Relaxed surfaces of Co5As2 (P63cm)

Miller indices refer to the conventional cell with roughly a = 6.8 Å, c = 12.4 Å. A slab's termination, or an adsorbate's site, needn't be the most stable one. Unless it was free, the lattice is the bulk crystal's, which may come from another functional.

A (10-12) slab (36 As and 90 Co atoms, net moment 123 μB), relaxed in r2SCAN with the first 42 atoms held:
126
Lattice="6.7605 0 0 0 16.9647 0 0 0 26.1299" pbc="T T F"
Co 2.14 3.133 11.246
Co 1.24 11.616 11.246
As 3.38 0.685 11.337
As 0 9.168 11.337
Co 5.217 6.364 11.359
Co 4.924 14.846 11.359
Co 1.059 0.955 11.756
Co 2.321 9.438 11.756
As 4.499 4.112 11.89
As 5.641 12.595 11.89
Co 0.933 7.225 12.181
Co 2.447 15.707 12.181
Co 5.52 2.058 12.374
Co 4.621 10.54 12.374
Co 0 4.725 12.493
Co 2.462 5.266 12.51
As 3.38 7.557 12.497
Co 3.38 13.208 12.493
Co 0.918 13.748 12.51
As 0 16.04 12.497
Co 5.498 8.172 13.084
Co 4.642 16.654 13.084
As 1.119 2.747 13.322
As 2.261 11.229 13.322
Co 4.604 5.762 13.714
Co 5.537 14.244 13.714
Co 2.481 0.575 13.928
Co 3.38 3.378 13.905
Co 0.9 9.057 13.928
Co 0 11.861 13.905
Co 0 0.808 14.15
As 0 6.474 14.161
Co 3.38 9.29 14.15
As 3.38 14.956 14.161
Co 5.842 3.42 14.444
Co 2.321 6.906 14.411
Co 4.298 11.903 14.444
Co 1.059 15.388 14.411
As 4.522 1.409 14.724
As 5.618 9.892 14.724
Co 1.224 4.647 14.883
Co 2.157 13.129 14.883
As 0.322 4.425 6.751
As 3.058 12.907 6.751
Co 1.318 2.112 7.142
Co 2.062 10.594 7.142
As 1.261 8.338 7.406
As 2.12 16.82 7.406
Co 6.407 6.658 7.553
Co 3.734 15.14 7.553
Co 4.894 4.856 7.779
Co 5.247 13.338 7.779
Co 5.887 2.689 7.969
As 3.469 2.996 7.993
Co 4.254 11.172 7.969
As 6.672 11.478 7.993
Co 1.868 6.05 8.162
Co 1.512 14.532 8.162
Co 0.019 0.438 8.371
Co 4.376 0.657 8.356
Co 3.361 8.92 8.371
Co 5.765 9.139 8.356
Co 1.354 3.719 8.859
Co 2.026 12.202 8.859
As 4.481 6.871 8.971
As 5.659 15.353 8.971
Co 2.149 1.306 9.435
Co 1.231 9.789 9.435
Co 3.421 4.84 9.744
Co 0.052 7.381 9.706
Co 6.72 13.323 9.744
Co 3.328 15.864 9.706
Co 5.95 4.451 9.906
Co 4.19 12.934 9.906
As 6.75 2.149 10.081
Co 4.368 2.453 10.117
As 3.391 10.632 10.081
Co 5.772 10.935 10.117
Co 2.47 7.451 10.196
Co 0.91 15.934 10.196
As 1.187 5.431 10.548
As 2.193 13.914 10.548
Co 5.533 0.203 10.647
Co 4.608 8.685 10.647
As 3.394 5.146 15.516
Co 4.652 7.589 15.531
As 6.747 13.629 15.516
Co 5.489 16.072 15.531
Co 1.81 2.26 15.664
Co 1.57 10.743 15.664
Co 5.788 5.401 16.006
Co 4.352 13.883 16.006
As 2.057 8.455 16.107
As 1.323 16.938 16.107
Co 4.226 3.2 16.374
Co 5.914 11.683 16.374
Co 6.073 1.418 16.564
Co 4.067 9.9 16.564
Co 3.552 0.896 16.805
As 0.263 3.618 16.843
Co 1.697 6.106 16.841
Co 6.588 9.379 16.805
As 3.117 12.1 16.843
Co 1.683 14.589 16.841
As 5.667 7.208 17.704
As 4.473 15.69 17.704
Co 4.129 5.395 17.838
Co 6.011 13.877 17.838
Co 2.412 3.787 17.969
Co 3.328 7.783 17.991
Co 0.968 12.27 17.969
Co 0.052 16.265 17.991
Co 1.023 1.574 18.182
Co 2.357 10.056 18.182
Co 5.132 3.236 18.437
Co 6.746 5.267 18.413
Co 5.009 11.718 18.437
Co 3.394 13.75 18.413
Co 0.971 8.022 18.459
Co 2.409 16.504 18.459
Co 5.183 0.84 18.673
Co 4.958 9.323 18.673
As 3.153 1.88 19.23
As 2.166 5.976 19.182
As 0.227 10.362 19.23
As 1.214 14.459 19.182

A (10-10) slab (24 As and 60 Co atoms, net moment 85.8 μB), relaxed in r2SCAN:
84
Lattice="6.7605 0 0 0 12.2756 0 0 0 24.1715" pbc="T T F"
As 6.683 4.223 6.673
As 0.077 10.361 6.673
As 4.249 0.756 6.822
As 2.512 6.893 6.822
Co 4.612 3.229 7.156
Co 2.397 4.432 7.182
Co 4.812 5.775 7.178
Co 2.148 9.366 7.156
Co 4.363 10.57 7.182
Co 1.948 11.913 7.178
Co 0.232 1.877 7.314
Co 6.528 8.014 7.314
Co 2.615 2.015 7.917
Co 4.146 8.153 7.917
Co 0.763 5.927 8.17
Co 5.997 12.064 8.17
Co 0.885 3.479 8.992
Co 5.876 9.617 8.992
Co 5.273 1.926 9.053
Co 3.23 6.135 9.086
Co 1.487 8.063 9.053
Co 3.53 12.273 9.086
As 3.441 3.786 9.223
Co 5.591 4.599 9.172
As 3.319 9.923 9.223
Co 1.169 10.737 9.172
As 1.11 0.802 9.287
As 5.65 6.94 9.287
Co 2.456 2.116 10.709
Co 4.305 8.253 10.709
Co 2.356 4.602 11.043
Co 4.404 10.74 11.043
As 4.535 0.832 11.111
As 2.225 6.969 11.111
Co 0.029 1.76 11.155
Co 4.665 3.266 11.223
As 0.072 4.135 11.161
Co 6.732 7.898 11.155
Co 2.096 9.404 11.223
As 6.689 10.273 11.161
Co 4.578 5.847 11.264
Co 2.183 11.985 11.264
Co 1.284 3.266 12.948
Co 1.197 5.847 12.907
Co 5.476 9.404 12.948
Co 5.563 11.985 12.907
Co 3.409 1.76 13.016
As 3.452 4.135 13.011
Co 3.351 7.898 13.016
As 3.308 10.273 13.011
As 1.155 0.832 13.061
Co 5.736 4.602 13.129
As 5.605 6.969 13.061
Co 1.024 10.74 13.129
Co 5.836 2.116 13.462
Co 0.924 8.253 13.462
As 4.49 0.802 14.885
As 0.061 3.786 14.948
As 2.27 6.94 14.885
As 6.7 9.923 14.948
Co 2.211 4.599 14.999
Co 4.549 10.737 14.999
Co 1.893 1.926 15.118
Co 6.611 6.135 15.086
Co 4.868 8.063 15.118
Co 0.15 12.273 15.086
Co 4.265 3.479 15.179
Co 2.496 9.617 15.179
Co 4.143 5.927 16.002
Co 2.617 12.064 16.002
Co 5.995 2.015 16.254
Co 0.766 8.153 16.254
Co 3.612 1.877 16.857
Co 3.148 8.014 16.857
Co 1.232 3.229 17.016
Co 5.777 4.432 16.99
Co 1.432 5.775 16.993
Co 5.528 9.366 17.016
Co 0.983 10.57 16.99
Co 5.329 11.913 16.993
As 0.868 0.756 17.349
As 5.892 6.893 17.349
As 3.303 4.223 17.499
As 3.457 10.361 17.499

A (0001) slab (12 As and 30 Co atoms, net moment 38.9 μB), relaxed in r2SCAN with the first 17 atoms held:
42
Lattice="6.7605 0 0 -3.3802 5.8547 0 0 0 25.4642" pbc="T T F"
As 3.38 1.952 10.286
As 0 3.903 10.286
Co 4.642 0 10.771
Co 1.059 1.834 10.771
Co -2.321 4.02 10.771
Co 2.481 0 11.995
Co -1.24 2.148 11.995
Co 2.14 3.706 11.995
Co 0 0 12.316
As 4.522 0 13.148
As 1.119 1.938 13.148
As -2.261 3.916 13.148
Co 3.38 1.952 14.007
Co 0 3.903 14.007
Co 1.837 0 14.41
Co -0.918 1.59 14.41
Co 2.462 4.264 14.41
As 2.446 0 7.049
As -1.223 2.118 7.049
As 2.157 3.737 7.049
Co 3.38 1.952 7.935
Co 0 3.903 7.935
Co 4.889 0 8.202
Co 0.936 1.62 8.202
Co -2.445 4.234 8.202
Co 2.411 0 9.452
Co -1.206 2.088 9.452
Co 2.175 3.767 9.452
As 0 0 9.895
Co 4.223 0 15.51
Co 1.269 2.197 15.51
Co -2.112 3.657 15.51
As 0 0 15.883
As 3.38 1.952 16.543
As 0 3.903 16.543
Co 2.074 0 17.096
Co -1.037 1.796 17.096
Co 2.343 4.059 17.096
Co 4.371 0 17.964
Co 1.195 2.07 17.964
Co -2.185 3.785 17.964
Co 0 0 18.301

A (10-12) slab (36 As and 90 Co atoms, net moment 123.5 μB), relaxed in r2SCAN with the first 48 atoms held:
126
Lattice="6.7605 0 0 0 16.9647 0 0 0 26.7294" pbc="T T F"
Co 5.52 7.174 11.246
Co 4.621 15.657 11.246
As 0 4.727 11.337
As 3.38 13.209 11.337
Co 1.544 1.922 11.359
Co 1.837 10.405 11.359
Co 4.439 4.996 11.756
Co 5.701 13.479 11.756
As 1.119 8.153 11.89
As 2.261 16.636 11.89
Co 5.828 2.784 12.181
Co 4.313 11.266 12.181
Co 2.14 6.099 12.374
Co 1.24 14.581 12.374
Co 0 0.284 12.493
Co 4.298 0.824 12.51
As 3.38 3.116 12.497
Co 3.38 8.766 12.493
Co 5.842 9.307 12.51
As 0 11.598 12.497
Co 1.262 3.73 13.084
Co 2.118 12.213 13.084
As 4.499 6.788 13.322
As 5.641 15.271 13.322
Co 2.157 1.321 13.714
Co 1.224 9.803 13.714
Co 5.861 4.616 13.928
Co 0 7.419 13.905
Co 4.28 13.098 13.928
Co 3.38 15.902 13.905
As 0 2.032 14.161
Co 3.38 4.849 14.15
As 3.38 10.515 14.161
Co 0 13.331 14.15
Co 4.439 2.464 14.411
Co 2.462 7.461 14.444
Co 5.701 10.947 14.411
Co 0.918 15.944 14.444
As 1.142 5.45 14.724
As 2.238 13.933 14.724
Co 5.537 0.206 14.883
Co 4.604 8.688 14.883
Co 2.14 3.133 15.483
Co 1.24 11.616 15.483
As 3.38 0.685 15.573
Co 5.217 6.364 15.595
As 0 9.168 15.573
Co 4.924 14.846 15.595
As 3.781 8.387 6.803
As 6.456 16.893 6.78
Co 4.733 6.134 7.198
Co 5.392 14.529 7.213
As 5.513 3.884 7.429
Co 0.32 2.15 7.607
As 4.5 12.258 7.597
Co 1.924 0.437 7.737
Co 1.553 8.944 7.707
Co 2.497 6.746 7.99
As 0.115 7.021 7.955
Co 0.876 15.223 7.998
As 3.271 15.502 7.961
Co 4.838 1.587 8.149
Co 5.254 10.046 8.122
Co 3.39 4.431 8.344
Co 0.966 4.704 8.339
Co 6.733 12.879 8.38
Co 2.365 13.215 8.395
Co 5.377 16.253 8.825
Co 4.781 7.77 8.884
As 2.27 2.433 8.968
As 1.219 10.939 8.97
Co 5.53 5.353 9.437
Co 4.596 13.864 9.461
Co 3.337 0.404 9.747
Co 6.711 2.933 9.716
Co 0.067 8.905 9.695
Co 3.43 11.447 9.689
Co 0.796 0.067 9.84
Co 2.557 8.485 9.91
As 3.38 6.166 10.065
Co 0.983 6.493 10.112
As 6.76 14.676 10.058
Co 2.384 15 10.128
Co 4.294 3.013 10.194
Co 5.878 11.453 10.184
As 5.567 0.982 10.548
As 4.541 9.483 10.547
Co 2.156 4.245 10.648
Co 1.218 12.744 10.666
Co 0.979 1.028 16.003
As 4.697 4.099 16.047
Co 2.404 9.448 16.013
As 5.375 12.485 16.094
Co 0.87 7.226 16.377
Co 0.611 13.892 16.4
Co 2.707 5.503 16.568
Co 2.341 15.757 16.636
Co 5.187 1.765 16.806
Co 0.155 4.942 16.803
Co 5.05 10.152 16.839
Co 3.219 13.428 16.779
As 6.64 16.136 16.791
As 3.667 7.693 16.871
As 1.177 2.846 17.705
As 2.223 11.383 17.695
Co 2.788 1.143 17.796
Co 0.75 9.506 17.845
Co 4.524 16.441 17.925
Co 3.564 3.458 17.996
Co 5.832 7.859 17.972
Co 6.697 11.881 18.008
Co 5.635 14.058 17.997
Co 4.513 5.671 18.132
Co 0.064 0.902 18.406
Co 3.313 9.402 18.4
Co 1.746 7.363 18.459
Co 4.331 12.028 18.473
Co 5.88 3.618 18.604
Co 1.365 13.83 18.605
Co 1.855 4.962 18.672
Co 1.987 16.202 18.866
As 3.642 14.458 19.075
As 4.681 1.592 19.228
As 5.532 10.05 19.183
As 6.579 5.974 19.262
Co 6.554 15.676 19.33

A (10-11) slab (24 As and 60 Co atoms, net moment 83.1 μB), relaxed in r2SCAN with the first 33 atoms held:
84
Lattice="6.7605 0 0 3.3802 13.6003 0 0 0 24.6781" pbc="T T F"
As 3.38 0.867 10.362
Co 6.76 5.395 10.36
Co 5.52 9.874 10.552
Co 5.498 1.634 10.728
Co 4.298 5.603 10.859
Co 2.157 6.905 10.894
As 7.88 11.005 10.858
Co 5.842 12.294 11.088
Co 3.38 11.775 11.24
Co 0.9 2.738 11.255
Co 3.38 3.029 11.393
As 6.76 7.576 11.4
Co 4.439 7.963 11.715
As 5.618 3.779 11.751
Co 8.9 9.203 11.958
Co 7.984 13.141 12.078
As 6.76 0.356 12.281
Co 1.544 4.918 12.294
Co 2.321 0.844 12.384
As 4.499 10.153 12.644
Co 5.828 5.993 12.807
As 3.38 6.407 13.005
Co 6.76 10.935 13.002
Co 4.621 1.813 13.194
Co 8.023 7.174 13.37
As 2.261 2.945 13.501
Co 9.222 11.143 13.501
Co 4.604 12.445 13.536
Co 4.298 4.234 13.73
Co 6.76 3.715 13.883
Co 5.861 8.278 13.897
Co 3.38 8.568 14.035
As 6.76 13.116 14.042
Co 4.783 7.586 7.065
As 7.855 12.704 7.296
As 6.868 9.018 7.456
Co 2.491 8.415 7.565
Co 3.321 13.329 7.837
As 5.628 5.555 8.038
Co 4.59 9.631 8.127
Co 4.518 1.337 8.337
Co 5.876 13.537 8.318
Co 7.473 4.178 8.399
As 6.699 1.999 8.58
Co 7.805 6.725 8.57
Co 9.199 10.829 8.56
Co 6.766 11.074 8.643
Co 3.425 6.291 8.652
Co 2.294 2.424 8.966
As 4.541 11.775 9.11
Co 4.748 3.666 9.236
Co 5.6 7.647 9.363
As 3.371 8.483 9.736
Co 7.78 8.93 9.665
Co 8.548 12.964 9.666
As 2.347 4.595 9.977
Co 0.913 0.486 10.128
As 7.89 9.335 14.287
Co 9.097 13.59 14.309
Co 1.421 1.039 14.717
Co 2.181 5.06 14.746
As 6.774 5.867 14.843
Co 5.238 10.419 14.954
Co 4.383 6.392 15.102
As 5.628 2.172 15.472
Co 7.67 11.523 15.482
As 3.43 12.022 15.568
Co 3.381 2.849 15.66
Co 1.881 7.326 15.895
Co 1 3.116 16.089
Co 5.565 12.678 16.145
Co 5.549 4.417 16.16
As 4.45 8.473 16.228
Co 2.527 9.804 16.159
Co 4.254 0.305 16.358
Co 6.879 9.206 16.481
Co 6.734 0.494 16.638
As 3.365 4.96 16.798
Co 6.16 6.927 16.794
Co 7.788 5.289 16.991
As 2.172 1.314 17.077
Co 4.529 10.737 17.302
Co 9.065 12.041 17.574
As 6.825 11.303 17.713

A (10-11) slab (24 As and 60 Co atoms, net moment 83.7 μB), relaxed in r2SCAN with the first 33 atoms held:
84
Lattice="6.7605 0 0 3.3802 13.6003 0 0 0 24.4691" pbc="T T F"
Co 0.933 0.453 10.381
As 3.38 0.867 10.579
Co 6.76 5.395 10.576
Co 5.52 9.874 10.768
Co 5.498 1.634 10.945
Co 4.298 5.603 11.076
Co 2.157 6.905 11.111
As 7.88 11.005 11.075
Co 5.842 12.294 11.304
Co 0.9 2.738 11.471
Co 3.38 11.775 11.457
Co 3.38 3.029 11.61
As 6.76 7.576 11.617
Co 4.439 7.963 11.931
As 5.618 3.779 11.968
Co 8.9 9.203 12.175
Co 7.984 13.141 12.294
As 6.76 0.356 12.497
Co 1.544 4.918 12.511
Co 2.321 0.844 12.6
As 4.499 10.153 12.86
Co 5.828 5.993 13.024
As 3.38 6.407 13.221
Co 6.76 10.935 13.219
Co 4.621 1.813 13.411
Co 8.023 7.174 13.587
As 2.261 2.945 13.717
Co 9.222 11.143 13.718
Co 4.604 12.445 13.753
Co 4.298 4.234 13.947
Co 6.76 3.715 14.099
Co 5.861 8.278 14.114
Co 3.38 8.568 14.252
As 3.392 3.156 7.138
Co 1.344 1.834 7.155
Co 4.823 7.532 7.341
Co 5.869 3.259 7.353
As 7.958 12.652 7.551
As 6.947 8.991 7.702
Co 2.577 8.425 7.763
Co 3.404 13.451 8.032
Co 1.317 4.355 8.058
As 5.79 5.471 8.266
Co 4.677 9.635 8.339
Co 4.519 1.397 8.4
Co 5.912 13.58 8.463
Co 3.369 6.31 8.825
Co 7.783 6.742 8.774
Co 9.257 10.836 8.795
Co 6.77 11.079 8.854
As 6.707 1.983 9.036
Co 2.321 2.418 9.257
As 4.558 11.822 9.29
Co 4.536 3.73 9.385
Co 5.576 7.627 9.622
Co 7.789 8.943 9.908
Co 8.54 13.003 9.855
As 3.367 8.538 9.961
As 2.235 4.596 10.242
As 6.78 13.069 14.181
As 7.897 9.31 14.415
Co 9.295 13.36 14.659
Co 1.752 1.027 15.026
Co 2.177 5.077 14.988
As 6.784 5.895 15.053
Co 4.397 6.405 15.304
Co 4.853 10.55 15.315
As 5.619 2.251 15.64
Co 7.484 11.43 15.715
Co 3.39 2.931 15.886
Co 1.889 7.38 16.103
Co 4.135 0.433 16.177
Co 1.003 3.088 16.274
Co 9.196 9.805 16.257
Co 5.386 12.61 16.254
Co 5.61 4.459 16.4
As 4.324 8.471 16.53
Co 6.725 9.167 16.485
As 2.989 12.007 16.65
Co 6.861 0.617 16.746
As 3.42 5.002 17.029
Co 6.106 6.963 16.99
Co 7.825 5.248 17.179
As 2.286 1.378 17.366
